Relaxed point defects in SrMgO2 (Pnma)

Each is one defect in a periodic cell, named by the atoms that it adds and removes. Nearby atoms may have rearranged, and its site needn't be the most stable one. Unless it was free, the lattice is the bulk crystal's, which may come from another functional.

One Sr vacancy (Mg24O48Sr23, charge -2), loosely relaxed in r2SCAN:
95
Lattice="-5.8282 -10.0507 0 5.8282 -10.0507 0 -5.8282 0 11.3129" pbc="T T T"
O -1.393 -9.213 0.442
O 3.982 -9.215 0.365
O -1.451 -15.938 0.469
O -1.455 -12.565 0.473
O -1.454 -5.862 0.472
O -1.452 -2.491 0.468
Mg -1.796 -17.638 1.502
Sr 1.049 -16.126 1.454
Mg -1.799 -14.251 1.489
Sr 1.031 -12.595 1.47
Sr -4.779 -12.353 1.457
Mg -1.821 -10.854 1.49
Mg 4.032 -10.843 1.503
Sr 1.08 -9.214 1.458
Mg -1.82 -7.572 1.49
Sr 1.031 -5.834 1.473
Mg -1.8 -4.178 1.49
O -3.292 -14.242 2.742
O -3.293 -4.187 2.743
O -3.202 -10.974 2.844
O 2.524 -10.891 2.769
O -3.201 -7.452 2.844
O 2.524 -7.537 2.769
O -0.386 -14.239 2.886
O -0.358 -10.872 2.888
O -0.358 -7.557 2.888
O -0.385 -4.189 2.886
O -0.459 -17.533 2.969
O -6.289 -10.947 2.97
Mg 1.113 -14.276 4.123
Mg -4.714 -14.204 4.122
Mg -4.71 -10.828 4.083
Mg -4.709 -7.6 4.082
Sr -1.853 -19.264 4.187
Sr -1.887 -15.915 4.163
Sr -1.861 -12.561 4.157
Mg 1.115 -10.888 4.171
Sr -1.89 -9.216 4.163
Mg 1.115 -7.539 4.171
Sr -1.858 -5.865 4.156
Sr -1.885 -2.515 4.162
O -4.383 -15.893 5.17
O 1.444 -12.585 5.169
O -4.387 -12.543 5.174
O -4.364 -9.214 5.194
O 1.461 -9.214 5.212
O -4.385 -5.886 5.175
O -1.475 -14.24 6.128
O -1.432 -10.891 6.136
O -1.433 -7.537 6.136
O -1.476 -4.188 6.129
O -7.322 -10.879 6.177
O -7.323 -7.549 6.177
Sr -3.945 -14.224 7.09
Mg -6.93 -12.57 7.145
Mg -1.105 -12.57 7.142
Sr -3.948 -10.877 7.106
Sr -3.948 -7.553 7.108
Mg -6.931 -5.858 7.146
Mg -1.104 -5.858 7.143
Sr -3.948 -4.203 7.091
Sr -3.944 -17.597 7.196
Mg -6.944 -9.214 7.201
Mg -1.091 -9.214 7.152
Sr -3.944 -0.831 7.197
O -5.435 -15.868 8.379
O -5.43 -12.567 8.388
O -5.416 -9.214 8.417
O 0.392 -9.214 8.442
O -5.43 -5.862 8.387
O -5.435 -2.559 8.378
O -2.51 -15.869 8.541
O -8.338 -12.611 8.54
O -2.523 -9.215 8.526
O -2.513 -12.549 8.551
O -8.357 -9.214 8.619
O -2.513 -5.877 8.551
Mg -4.008 -15.846 9.78
Sr -6.845 -14.246 9.837
Mg -4.015 -12.555 9.796
Sr -6.835 -7.536 9.85
Mg -4.015 -5.873 9.795
Sr -6.847 -4.183 9.834
Mg -4.008 -2.583 9.779
Sr -6.835 -10.892 9.851
Sr -0.996 -10.875 9.854
Mg -3.934 -9.214 9.876
Sr -0.996 -7.553 9.853
Mg -9.831 -9.214 9.993
O -4.366 -17.489 10.724
O -10.195 -10.991 10.724
O -4.381 -14.212 10.818
O -4.419 -10.913 10.813
O -4.419 -7.514 10.814
O -4.381 -4.217 10.818

One Mg vacancy (Mg23O48Sr24, charge -2), loosely relaxed in r2SCAN:
95
Lattice="-5.8282 -10.0507 0 5.8282 -10.0507 0 -5.8282 0 11.3129" pbc="T T T"
O -1.438 -9.213 0.448
O -1.447 -15.905 0.488
O -1.514 -12.585 0.493
O 4.359 -9.213 0.536
O -1.513 -5.842 0.492
O -1.446 -2.522 0.488
Sr 1.189 -9.214 1.119
Mg -1.812 -17.564 1.507
Sr 1.027 -15.928 1.473
Mg -1.845 -14.247 1.506
Sr -4.801 -12.55 1.473
Sr 0.987 -12.579 1.523
Mg -1.811 -10.882 1.47
Mg 4.016 -10.913 1.507
Sr -4.818 -9.213 1.482
Mg -1.811 -7.545 1.47
Sr 0.987 -5.848 1.524
Mg -1.845 -4.18 1.506
O -3.328 -14.22 2.774
O -3.312 -10.884 2.753
O 2.533 -10.895 2.769
O -3.312 -7.544 2.753
O 2.532 -7.532 2.769
O -3.328 -4.206 2.774
O -0.388 -17.585 2.924
O -0.427 -14.268 2.924
O -6.216 -10.893 2.924
O -0.413 -10.903 2.884
O -0.413 -7.524 2.884
O -0.427 -4.159 2.923
Sr -1.921 -19.264 4.14
Mg 1.075 -10.861 4.133
Mg 1.075 -7.567 4.133
Sr -1.921 -15.914 4.188
Mg 1.077 -14.254 4.173
Mg -4.751 -14.224 4.173
Sr -1.895 -12.554 4.182
Mg -4.718 -10.888 4.201
Sr -1.883 -9.214 4.153
Mg -4.718 -7.54 4.201
Sr -1.894 -5.872 4.181
Sr -1.921 -2.513 4.188
O -4.383 -15.914 5.153
O -4.364 -12.567 5.2
O 1.445 -12.564 5.153
O -4.326 -9.214 5.183
O 1.432 -9.214 5.194
O -4.363 -5.861 5.2
O -1.455 -14.245 6.14
O -7.35 -10.905 6.094
O -1.356 -10.918 6.075
O -7.35 -7.521 6.094
O -1.355 -7.51 6.075
O -1.455 -4.182 6.141
Sr -3.943 -17.584 7.126
Sr -3.924 -14.225 7.134
Mg -7 -9.213 7.097
Mg -0.997 -9.214 7.066
Sr -3.925 -4.202 7.134
Sr -3.944 -0.843 7.126
Mg -6.914 -12.55 7.152
Mg -1.084 -12.565 7.15
Mg -6.914 -5.877 7.152
Mg -1.084 -5.861 7.15
Sr -3.91 -10.796 7.31
Sr -3.911 -7.631 7.311
O -5.517 -9.214 8.273
O -5.425 -15.926 8.41
O -5.412 -12.604 8.407
O -2.392 -9.214 8.411
O 0.439 -9.214 8.397
O -5.412 -5.823 8.407
O -5.425 -2.501 8.41
O -8.367 -9.214 8.537
O -2.505 -15.926 8.555
O -8.333 -12.552 8.555
O -2.504 -12.588 8.575
O -2.505 -5.838 8.575
Mg -3.997 -15.976 9.822
Sr -6.687 -10.85 9.807
Sr -1.121 -10.829 9.815
Mg -9.827 -9.214 9.823
Sr -6.687 -7.578 9.807
Sr -1.121 -7.598 9.815
Mg -3.997 -2.452 9.822
Sr -6.836 -14.231 9.854
Mg -4.002 -12.647 9.854
Mg -4.002 -5.781 9.854
Sr -6.836 -4.196 9.853
O -4.375 -14.324 10.844
O -4.376 -4.103 10.843
O -4.413 -17.617 10.858
O -10.242 -10.862 10.858
O -4.481 -11.15 10.962
O -4.481 -7.277 10.962

One interstitial O atom (Mg24O49Sr24, charge -2), loosely relaxed in r2SCAN:
97
Lattice="-5.8282 -10.0507 0 5.8282 -10.0507 0 -5.8282 0 11.3129" pbc="T T T"
O 3.658 -12.696 0.338
O 3.652 -9.076 0.337
O -0.042 -0.831 0.264
O -1.475 -15.929 0.493
O -1.291 -12.663 0.529
O -1.294 -9.112 0.529
O -1.476 -5.845 0.493
Mg -1.909 -10.888 1.293
Mg 4.078 -10.885 1.311
Mg -1.923 -17.574 1.495
Sr 0.994 -15.933 1.486
Mg -1.781 -14.263 1.529
Sr 1.086 -12.557 1.462
Sr -4.764 -12.516 1.496
Sr -4.761 -9.256 1.499
Sr 1.085 -9.216 1.462
Mg -1.78 -7.51 1.53
Sr 0.993 -5.84 1.487
Mg -1.923 -4.199 1.495
O -3.29 -14.255 2.788
O -3.288 -10.887 2.777
O 2.55 -10.887 2.765
O -3.289 -7.517 2.789
O 2.494 -7.484 2.824
O -3.335 -4.239 2.825
O -0.413 -17.641 2.86
O -0.396 -14.297 2.949
O -0.398 -10.887 2.885
O -0.414 -4.132 2.861
O -6.269 -10.887 3.035
O -0.396 -7.477 2.95
Sr -1.863 -12.548 4.141
Mg 1.099 -10.887 4.14
Sr -1.863 -9.226 4.141
Sr -1.904 -19.286 4.163
Sr -1.9 -15.924 4.203
Mg 1.079 -14.252 4.201
Mg -4.741 -14.222 4.163
Mg -4.726 -10.887 4.204
Mg -4.741 -7.551 4.164
Mg 1.08 -7.521 4.201
Sr -1.9 -5.849 4.203
Sr -1.904 -2.487 4.162
O -4.378 -15.892 5.201
O -4.356 -12.567 5.201
O 1.435 -12.557 5.199
O -4.356 -9.207 5.2
O 1.435 -9.217 5.199
O -4.378 -5.881 5.201
O -1.424 -14.246 6.13
O -7.261 -7.523 6.13
O -1.424 -7.529 6.129
O -1.433 -4.2 6.13
O -7.269 -10.887 6.169
O -1.457 -10.887 6.154
Mg -1.072 -12.575 7.134
Mg -1.072 -9.199 7.135
Sr -3.905 -0.837 7.14
Sr -3.917 -17.607 7.162
Sr -3.942 -14.245 7.158
Mg -6.897 -12.581 7.161
Sr -3.973 -10.887 7.213
Mg -6.897 -9.193 7.161
Sr -3.941 -7.53 7.158
Mg -6.913 -5.856 7.169
Mg -1.085 -5.868 7.168
Sr -3.917 -4.168 7.161
O -5.421 -15.971 8.411
O -5.404 -12.612 8.432
O 0.414 -9.262 8.441
O -5.404 -9.162 8.432
O -5.421 -5.803 8.411
O -5.414 -2.462 8.441
O -8.339 -12.617 8.514
O -2.534 -12.631 8.508
O -8.339 -9.158 8.515
O -2.533 -9.143 8.508
O -2.508 -15.911 8.571
O -2.507 -5.864 8.571
Sr -1.194 -10.887 9.684
Mg -4.013 -15.972 9.823
Sr -6.823 -10.887 9.843
Mg -4.013 -5.803 9.823
Sr -6.814 -14.236 9.865
Mg -9.768 -9.297 9.873
Sr -1.017 -7.57 9.869
Sr -6.815 -7.539 9.865
Sr -6.846 -4.155 9.868
Mg -3.939 -2.429 9.871
Mg -3.89 -12.632 9.969
Mg -3.89 -9.143 9.97
O -4.388 -17.642 10.849
O -4.482 -14.358 10.828
O -4.447 -10.888 10.774
O -4.484 -7.416 10.828
O -4.389 -4.132 10.849
O -9.149 -10.889 10.882

One interstitial O atom (Mg24O49Sr24, charge -1, atomic moments summing to 0.9 μB), loosely relaxed in r2SCAN:
97
Lattice="-5.8282 -10.0507 0 5.8282 -10.0507 0 -5.8282 0 11.3129" pbc="T T T"
O -1.444 -15.918 0.502
O -1.216 -12.646 0.524
O 4.191 -9.171 0.516
O -1.235 -9.132 0.524
O -1.447 -5.854 0.503
O -1.623 -2.547 0.515
Mg -1.849 -10.891 1.37
Mg -1.82 -17.564 1.535
Sr 1.052 -15.913 1.486
Mg -1.745 -14.244 1.534
Sr 1.086 -12.565 1.474
Sr -4.809 -12.54 1.472
Mg 4.029 -10.884 1.503
Sr -4.813 -9.215 1.491
Sr 1.082 -9.205 1.474
Mg -1.749 -7.528 1.534
Sr 1.049 -5.854 1.486
Mg -1.817 -4.205 1.534
O -3.274 -14.23 2.758
O -3.281 -10.885 2.766
O 2.55 -10.886 2.792
O -3.275 -7.537 2.762
O 2.539 -7.502 2.801
O -3.287 -4.217 2.801
O -0.375 -17.594 2.909
O -0.363 -14.278 2.948
O -6.217 -10.884 2.915
O -0.378 -10.887 2.893
O -0.365 -7.496 2.946
O -0.374 -4.175 2.907
Mg -4.699 -14.229 4.15
Mg -4.704 -10.887 4.148
Sr -1.879 -19.261 4.196
Sr -1.866 -15.908 4.22
Mg 1.124 -14.25 4.185
Sr -1.854 -12.548 4.153
Mg 1.112 -10.886 4.153
Sr -1.855 -9.225 4.151
Mg -4.7 -7.539 4.155
Mg 1.122 -7.521 4.185
Sr -1.863 -5.862 4.219
Sr -1.876 -2.509 4.194
O -4.366 -15.894 5.193
O -4.373 -12.558 5.174
O 1.446 -12.562 5.188
O -4.373 -9.214 5.173
O 1.446 -9.211 5.188
O -4.365 -5.876 5.195
O -7.306 -10.887 6.147
O -1.507 -10.887 6.145
O -1.478 -7.531 6.148
O -1.478 -14.244 6.15
O -7.315 -7.533 6.157
O -1.484 -4.193 6.154
Sr -3.997 -14.26 7.132
Sr -4.027 -10.888 7.124
Sr -3.996 -7.516 7.133
Sr -4.006 -0.837 7.128
Sr -3.998 -17.615 7.186
Mg -6.998 -12.569 7.173
Mg -1.156 -12.565 7.161
Mg -7 -9.209 7.177
Mg -1.154 -9.209 7.161
Mg -6.982 -5.861 7.189
Mg -1.154 -5.865 7.188
Sr -3.997 -4.165 7.182
O -5.487 -15.936 8.436
O -5.497 -12.585 8.413
O -5.497 -9.191 8.414
O 0.331 -9.24 8.424
O -5.487 -5.841 8.435
O -5.499 -2.482 8.428
O -8.425 -12.575 8.54
O -2.612 -12.606 8.518
O -2.612 -9.169 8.519
O -2.569 -15.918 8.575
O -8.426 -9.211 8.551
O -2.569 -5.861 8.575
Mg -4.062 -15.951 9.821
Mg -4.084 -12.612 9.804
Sr -6.867 -10.889 9.833
Sr -1.354 -10.889 9.812
Mg -4.083 -9.163 9.806
Mg -4.064 -5.827 9.82
Sr -6.912 -14.235 9.871
Mg -9.903 -9.363 9.891
Sr -1.06 -7.572 9.87
Sr -6.916 -7.544 9.873
Sr -6.892 -4.157 9.868
Mg -4.07 -2.377 9.878
O -4.389 -17.638 10.842
O -4.388 -14.281 10.829
O -4.313 -10.888 10.769
O -4.396 -7.494 10.83
O -4.396 -4.138 10.837
O -8.991 -10.932 11.002
O -5.203 -0.801 10.967

One interstitial Sr atom (Mg24O48Sr25, charge +2), loosely relaxed in r2SCAN:
97
Lattice="-5.8282 -10.0507 0 5.8282 -10.0507 0 -5.8282 0 11.3129" pbc="T T T"
O -2.15 -12.543 0.234
O -1.483 -15.752 0.456
O -1.479 -9.231 0.465
O 4.435 -9.099 0.478
O -1.462 -5.898 0.524
O -1.44 -2.445 0.648
Mg -2.831 -14.369 0.769
Sr 2.106 -12.349 1.22
Sr -0.37 -13.488 1.364
Mg -1.889 -10.879 1.433
Sr 1.024 -9.246 1.445
Mg -1.783 -17.492 1.514
Sr -4.711 -9.166 1.497
Mg -1.81 -7.598 1.517
Sr 1.172 -16.013 1.557
Sr -4.814 -12.452 1.583
Mg 4.273 -10.645 1.604
Sr 0.893 -6.015 1.556
Mg -1.678 -4.275 1.571
O -3.328 -14.246 2.633
O -0.233 -11.259 2.59
O 2.522 -7.54 2.731
O -3.264 -4.179 2.705
O -3.213 -10.849 2.819
O 2.713 -10.759 2.783
O -3.264 -7.542 2.793
O -0.341 -17.573 2.897
O -0.385 -7.641 2.9
O -0.355 -4.219 2.943
O -6.084 -10.813 2.973
O -0.353 -14.432 3.33
Mg -4.671 -14.262 4.126
Mg 1.175 -10.987 4.055
Sr -1.85 -19.21 4.244
Sr -1.916 -15.93 4.177
Sr -1.865 -12.641 4.247
Mg -4.621 -10.846 4.213
Sr -1.843 -9.235 4.242
Mg 1.12 -7.597 4.158
Mg -4.688 -7.518 4.202
Mg -4.559 -4.204 4.241
Sr -1.751 -2.485 4.243
Sr -1.823 -5.899 4.253
O -4.399 -15.94 5.142
O -4.343 -12.581 5.138
O 1.402 -9.29 5.109
O 1.612 -12.557 5.178
O -4.299 -9.186 5.217
O -4.192 -5.884 5.231
O -7.269 -10.846 6.13
O -1.428 -7.568 6.14
O -1.539 -14.223 6.222
O -1.445 -10.916 6.153
O -7.32 -7.516 6.163
O -1.431 -4.191 6.176
Sr -3.992 -17.591 7.129
Sr -3.974 -14.248 7.085
Mg -6.984 -12.521 7.12
Sr -3.96 -10.871 7.134
Sr -3.961 -7.533 7.132
Mg -1.125 -5.902 7.14
Sr -4.001 -0.836 7.102
Mg -1.132 -12.567 7.222
Mg -6.967 -9.184 7.168
Mg -1.124 -9.227 7.175
Mg -6.989 -5.849 7.185
Sr -3.966 -4.171 7.169
O -5.496 -12.556 8.349
O -5.467 -15.907 8.413
O -5.479 -9.198 8.413
O 0.357 -9.191 8.429
O -5.492 -5.849 8.44
O -8.396 -12.541 8.517
O -5.457 -2.522 8.505
O -2.571 -15.89 8.598
O -2.55 -12.56 8.607
O -8.4 -9.206 8.561
O -2.549 -9.21 8.562
O -2.562 -5.876 8.556
Sr -6.899 -14.252 9.587
Mg -4.128 -12.556 9.689
Mg -4.069 -15.878 9.828
Sr -1.04 -10.857 9.846
Sr -6.924 -10.844 9.762
Mg -9.895 -9.19 9.824
Mg -4.061 -9.195 9.781
Sr -6.937 -7.531 9.834
Sr -1.052 -7.536 9.832
Mg -4.081 -5.933 9.795
Sr -6.872 -4.19 9.828
Mg -3.952 -2.448 9.916
O -4.415 -10.896 10.75
O -4.364 -17.546 10.864
O -4.487 -14.156 10.862
O -10.326 -10.825 10.884
O -4.419 -7.561 10.854
O -4.352 -4.273 10.902

One interstitial Mg atom (Mg25O48Sr24, charge +2), relaxed in r2SCAN:
97
Lattice="-5.8282 -10.0507 0 5.8282 -10.0507 0 -5.8282 0 11.3129" pbc="T T T"
O -1.54 -15.744 0.423
O -1.541 -12.713 0.423
O -1.415 -9.276 0.49
O 4.413 -9.13 0.49
O -1.538 -5.89 0.581
O -1.538 -2.466 0.581
Mg -2.771 -14.229 0.849
Mg -0.394 -14.229 0.923
Mg -1.713 -17.494 1.503
Mg -1.713 -10.963 1.503
Sr -4.709 -9.21 1.478
Sr 1.119 -9.196 1.477
Sr 1.485 -16.063 1.591
Sr -4.899 -12.447 1.563
Sr 1.485 -12.394 1.591
Mg 4.123 -10.754 1.555
Mg -1.705 -7.653 1.555
Sr 0.929 -5.959 1.564
Mg -1.698 -4.178 1.568
O -3.315 -14.228 2.674
O -0.138 -14.228 2.798
O -3.214 -10.92 2.751
O 2.662 -10.778 2.833
O -3.166 -7.628 2.833
O 2.614 -7.486 2.752
O -3.147 -4.178 2.817
O -0.253 -17.514 2.853
O -0.254 -10.942 2.852
O -6.126 -10.819 2.923
O -0.297 -7.587 2.923
O -0.316 -4.178 2.922
Sr -1.776 -15.841 4.086
Mg -4.644 -14.229 4.14
Sr -1.776 -12.616 4.086
Sr -1.79 -19.197 4.227
Mg 1.236 -14.228 4.156
Mg -4.619 -10.866 4.17
Mg 1.184 -10.854 4.186
Sr -1.79 -9.26 4.227
Mg -4.644 -7.552 4.186
Mg 1.209 -7.54 4.171
Sr -1.773 -5.878 4.24
Sr -1.773 -2.478 4.24
O -4.355 -15.9 5.157
O -4.355 -12.557 5.157
O 1.533 -12.546 5.161
O -4.338 -9.213 5.201
O 1.49 -9.193 5.201
O -4.296 -5.86 5.161
O -1.465 -14.228 6.109
O -7.3 -10.839 6.143
O -1.473 -7.568 6.144
O -1.466 -10.902 6.155
O -7.294 -7.504 6.156
O -1.453 -4.178 6.213
Sr -3.986 -17.576 7.135
Sr -4.002 -14.228 7.078
Mg -6.988 -12.493 7.138
Sr -3.986 -10.881 7.135
Sr -4.013 -7.541 7.131
Mg -1.16 -5.913 7.138
Sr -4.021 -4.178 7.103
Sr -4.013 -0.814 7.13
Mg -1.18 -12.572 7.169
Mg -6.989 -9.182 7.184
Mg -1.161 -9.225 7.184
Mg -7.008 -5.835 7.169
O -5.506 -15.907 8.411
O -5.506 -12.55 8.411
O -5.504 -9.204 8.442
O 0.324 -9.202 8.442
O -8.439 -12.516 8.526
O -2.611 -5.89 8.526
O -5.528 -5.819 8.457
O -5.527 -2.536 8.457
O -2.605 -15.852 8.601
O -2.604 -12.605 8.602
O -8.413 -9.195 8.576
O -2.585 -9.211 8.576
Sr -6.983 -14.229 9.502
Mg -4.133 -15.895 9.822
Mg -4.133 -12.562 9.821
Sr -6.911 -10.858 9.828
Mg -9.915 -9.207 9.817
Mg -4.087 -9.199 9.817
Sr -1.083 -7.548 9.828
Mg -4.091 -5.894 9.798
Sr -6.935 -4.178 9.833
Mg -4.091 -2.462 9.798
Sr -1.129 -10.88 9.855
Sr -6.957 -7.526 9.855
O -4.368 -17.569 10.855
O -10.26 -10.886 10.857
O -4.368 -10.888 10.855
O -4.432 -7.52 10.857
O -4.263 -4.178 10.904
O -4.646 -14.229 10.98

O in place of one Sr atom (Mg24O49Sr23, charge -2), loosely relaxed in r2SCAN:
96
Lattice="-5.8282 -10.0507 0 5.8282 -10.0507 0 -5.8282 0 11.3129" pbc="T T T"
O 4.049 -9.2 0.409
O -1.465 -15.934 0.499
O -1.244 -12.618 0.524
O -1.342 -9.173 0.483
O -1.458 -5.851 0.499
O -1.469 -2.476 0.501
Mg -1.88 -10.876 1.446
Mg -1.758 -17.631 1.545
Sr 1.074 -16.107 1.471
Mg -1.741 -14.25 1.533
Sr 1.068 -12.581 1.482
Sr -4.81 -12.399 1.533
Mg 4.065 -10.822 1.544
Sr 1.086 -9.213 1.463
Mg -1.783 -7.552 1.529
Sr 1.064 -5.835 1.479
Mg -1.784 -4.171 1.519
O -3.268 -14.225 2.755
O 2.545 -10.87 2.79
O 2.548 -7.529 2.785
O -3.265 -4.183 2.774
O -0.356 -14.252 2.932
O -3.192 -10.978 2.882
O -0.361 -10.861 2.888
O -0.336 -7.527 2.908
O -3.182 -7.44 2.855
O -0.359 -4.175 2.903
O -0.437 -17.513 2.998
O -6.276 -10.95 3.006
Mg 1.144 -14.27 4.141
Mg -4.688 -14.203 4.138
Mg -4.689 -10.818 4.094
Mg -4.68 -7.588 4.084
Sr -1.837 -19.254 4.217
Sr -1.864 -15.904 4.193
Sr -1.823 -12.544 4.172
Mg 1.117 -10.87 4.155
Sr -1.868 -9.218 4.153
Mg 1.138 -7.532 4.165
Sr -1.837 -5.86 4.186
Sr -1.882 -2.503 4.197
O -4.382 -15.888 5.181
O 1.427 -12.564 5.179
O -4.399 -12.535 5.189
O -4.377 -9.201 5.205
O 1.446 -9.203 5.216
O -4.382 -5.88 5.193
O -1.493 -14.221 6.166
O -7.365 -10.864 6.206
O -1.466 -10.873 6.167
O -7.371 -7.534 6.208
O -1.469 -7.52 6.164
O -1.51 -4.175 6.15
Sr -3.993 -14.202 7.104
Sr -4.013 -10.861 7.113
Sr -4.004 -7.529 7.111
Sr -4.002 -4.184 7.109
Sr -4.011 -17.57 7.174
Mg -6.994 -12.557 7.169
Mg -1.149 -12.548 7.177
Mg -7.027 -9.2 7.225
Mg -1.15 -9.193 7.176
Mg -6.99 -5.845 7.176
Mg -1.168 -5.84 7.175
Sr -4.013 -0.815 7.175
O -5.487 -15.845 8.388
O -5.491 -12.554 8.402
O -5.498 -9.19 8.424
O -5.487 -5.842 8.402
O -5.49 -2.51 8.434
O -8.417 -12.602 8.529
O -2.593 -9.191 8.537
O 0.321 -9.196 8.472
O -2.568 -15.864 8.553
O -2.579 -12.536 8.558
O -8.439 -9.212 8.636
O -2.575 -5.855 8.572
Mg -4.066 -15.816 9.778
Mg -4.083 -12.541 9.799
Mg -4.059 -9.179 9.826
Mg -4.084 -5.856 9.8
Mg -4.051 -2.581 9.807
Sr -6.883 -14.224 9.867
Sr -6.888 -10.895 9.877
Sr -1.191 -10.858 9.86
Mg -9.921 -9.099 9.93
Sr -6.903 -7.518 9.878
Sr -1.077 -7.519 9.887
Sr -6.905 -4.171 9.866
O -4.413 -17.441 10.736
O -4.374 -14.194 10.824
O -4.403 -10.877 10.792
O -10.468 -10.825 10.768
O -4.451 -7.502 10.809
O -4.451 -4.208 10.828
O -9.104 -11.383 11.165

O in place of one Sr atom (Mg24O49Sr23, charge -4), loosely relaxed in r2SCAN:
96
Lattice="-5.8282 -10.0507 0 5.8282 -10.0507 0 -5.8282 0 11.3129" pbc="T T T"
O -5.774 -10.099 0.16
O 3.419 -9.007 0.367
O -1.418 -15.942 0.489
O -1.186 -12.672 0.507
O -1.316 -9.167 0.51
O -1.468 -5.833 0.51
O -1.569 -2.5 0.468
Sr -4.851 -12.088 1.321
Mg -1.908 -10.917 1.323
Sr 1.134 -12.546 1.444
Mg 4.247 -10.595 1.368
Mg -1.866 -17.571 1.544
Sr 1.082 -16.126 1.454
Mg -1.7 -14.256 1.529
Sr 1.106 -9.182 1.475
Mg -1.767 -7.544 1.53
Sr 1.041 -5.773 1.476
Mg -1.777 -4.151 1.516
O -3.212 -14.244 2.762
O -3.17 -10.978 2.837
O 2.605 -10.828 2.779
O -3.257 -4.193 2.771
O -0.328 -14.28 2.937
O -0.329 -10.884 2.895
O -0.338 -7.51 2.94
O 2.528 -7.459 2.852
O -3.181 -7.45 2.853
O -0.356 -4.158 2.896
O -0.461 -17.537 2.964
O -6.271 -10.894 3.036
Mg 1.164 -14.271 4.138
Mg -4.66 -14.163 4.09
Sr -1.794 -12.548 4.132
Mg -4.663 -10.835 4.087
Sr -1.849 -9.234 4.114
Mg -4.692 -7.607 4.07
Sr -1.854 -2.471 4.116
Sr -1.842 -19.255 4.216
Sr -1.855 -15.9 4.204
Mg 1.166 -10.871 4.15
Mg 1.128 -7.504 4.222
Sr -1.82 -5.853 4.188
O -4.38 -15.85 5.187
O 1.456 -12.57 5.179
O -4.363 -12.533 5.187
O -4.339 -9.212 5.191
O 1.46 -9.208 5.235
O -4.361 -5.896 5.174
O -1.443 -7.554 6.139
O -1.482 -4.235 6.13
O -1.441 -14.235 6.15
O -7.295 -10.889 6.187
O -1.468 -10.904 6.16
O -7.319 -7.543 6.187
Sr -3.984 -14.257 7.08
Mg -6.956 -12.609 7.117
Sr -4.007 -10.874 7.131
Sr -3.997 -7.555 7.123
Sr -3.97 -4.197 7.096
Mg -1.117 -12.571 7.173
Mg -6.963 -9.212 7.21
Mg -1.135 -9.222 7.167
Mg -6.964 -5.862 7.165
Mg -1.142 -5.901 7.187
Sr -3.957 -0.812 7.245
Sr -3.974 -17.679 7.327
O -5.465 -15.921 8.413
O -5.473 -12.619 8.361
O -5.44 -9.186 8.422
O -5.463 -5.811 8.372
O -2.54 -15.874 8.539
O -8.364 -12.695 8.463
O -2.592 -12.623 8.501
O 0.331 -9.296 8.458
O -2.597 -9.18 8.512
O -5.46 -2.483 8.484
O -8.382 -9.243 8.575
O -2.558 -5.908 8.567
Mg -4.021 -15.868 9.786
Mg -4.085 -12.598 9.769
Sr -6.898 -10.908 9.839
Sr -1.276 -10.895 9.789
Mg -4.079 -5.867 9.786
Mg -3.919 -2.58 9.806
Sr -6.856 -14.294 9.861
Sr -6.954 -7.578 9.88
Sr -6.878 -4.175 9.874
Mg -3.96 -9.139 9.956
Sr -0.937 -7.703 9.989
Mg -10.015 -9.438 10.458
O -4.269 -17.509 10.743
O -4.428 -10.933 10.73
O -4.37 -14.246 10.807
O -4.609 -7.429 10.806
O -4.4 -4.198 10.802
O -9.127 -11.165 10.909

O in place of one Sr atom (Mg24O49Sr23, charge -1, atomic moments summing to 0.9 μB), loosely relaxed in r2SCAN:
96
Lattice="-5.8282 -10.0507 0 5.8282 -10.0507 0 -5.8282 0 11.3129" pbc="T T T"
O 4.055 -9.206 0.413
O -1.461 -15.932 0.496
O -1.274 -12.606 0.514
O -1.336 -9.185 0.478
O -1.459 -5.86 0.5
O -1.464 -2.482 0.505
Mg -1.772 -17.618 1.539
Sr 1.072 -16.1 1.459
Mg -1.755 -14.251 1.526
Sr 1.064 -12.592 1.486
Sr -4.838 -12.458 1.545
Mg -1.85 -10.875 1.455
Mg 4.059 -10.84 1.543
Sr 1.074 -9.216 1.474
Mg -1.785 -7.562 1.522
Sr 1.056 -5.847 1.484
Mg -1.795 -4.184 1.518
O -3.277 -14.223 2.754
O 2.542 -10.882 2.79
O -3.196 -7.459 2.844
O 2.545 -7.533 2.785
O -3.277 -4.193 2.773
O -0.368 -14.255 2.926
O -3.212 -10.98 2.856
O -0.382 -10.875 2.893
O -0.347 -7.531 2.911
O -0.37 -4.178 2.908
O -0.435 -17.525 2.985
O -6.267 -10.947 2.995
Mg 1.131 -14.273 4.142
Mg -4.694 -14.212 4.142
Mg -4.699 -10.816 4.11
Mg -4.684 -7.59 4.092
Sr -1.857 -19.257 4.219
Sr -1.874 -15.906 4.197
Sr -1.825 -12.563 4.189
Mg 1.106 -10.88 4.159
Sr -1.861 -9.209 4.172
Mg 1.13 -7.536 4.166
Sr -1.847 -5.861 4.189
Sr -1.896 -2.512 4.201
O -4.379 -15.891 5.179
O 1.424 -12.569 5.181
O -4.379 -12.529 5.17
O -4.365 -9.203 5.202
O 1.441 -9.21 5.21
O -4.387 -5.882 5.19
O -1.506 -4.164 6.149
O -1.481 -14.219 6.163
O -7.36 -10.865 6.196
O -1.451 -10.873 6.167
O -7.363 -7.535 6.199
O -1.465 -7.519 6.163
Sr -3.981 -14.198 7.106
Sr -3.996 -10.858 7.113
Sr -3.997 -7.525 7.113
Sr -3.993 -4.183 7.107
Sr -4.005 -17.565 7.163
Mg -6.991 -12.549 7.175
Mg -1.139 -12.547 7.181
Mg -7.017 -9.2 7.22
Mg -1.143 -9.191 7.179
Mg -6.977 -5.847 7.173
Mg -1.161 -5.833 7.17
Sr -4 -0.812 7.174
O -5.483 -15.841 8.388
O -5.483 -12.542 8.404
O -5.493 -9.19 8.424
O -5.48 -5.84 8.411
O -5.483 -2.497 8.45
O -2.562 -15.861 8.547
O -2.585 -9.187 8.542
O 0.325 -9.195 8.474
O -8.404 -12.586 8.554
O -2.572 -12.536 8.557
O -8.428 -9.211 8.634
O -2.567 -5.847 8.573
Mg -4.058 -15.812 9.776
Mg -4.074 -12.54 9.798
Sr -1.202 -10.866 9.844
Mg -4.058 -9.173 9.819
Mg -4.072 -5.851 9.808
Mg -4.046 -2.609 9.804
Sr -6.866 -14.223 9.863
Sr -6.885 -10.883 9.87
Mg -9.917 -9.066 9.904
Sr -6.898 -7.515 9.872
Sr -1.077 -7.503 9.876
Sr -6.912 -4.173 9.865
O -4.419 -17.431 10.738
O -4.372 -14.19 10.826
O -4.378 -10.87 10.799
O -10.469 -10.784 10.767
O -4.432 -7.504 10.818
O -4.449 -4.206 10.845
O -9.177 -11.338 11.194
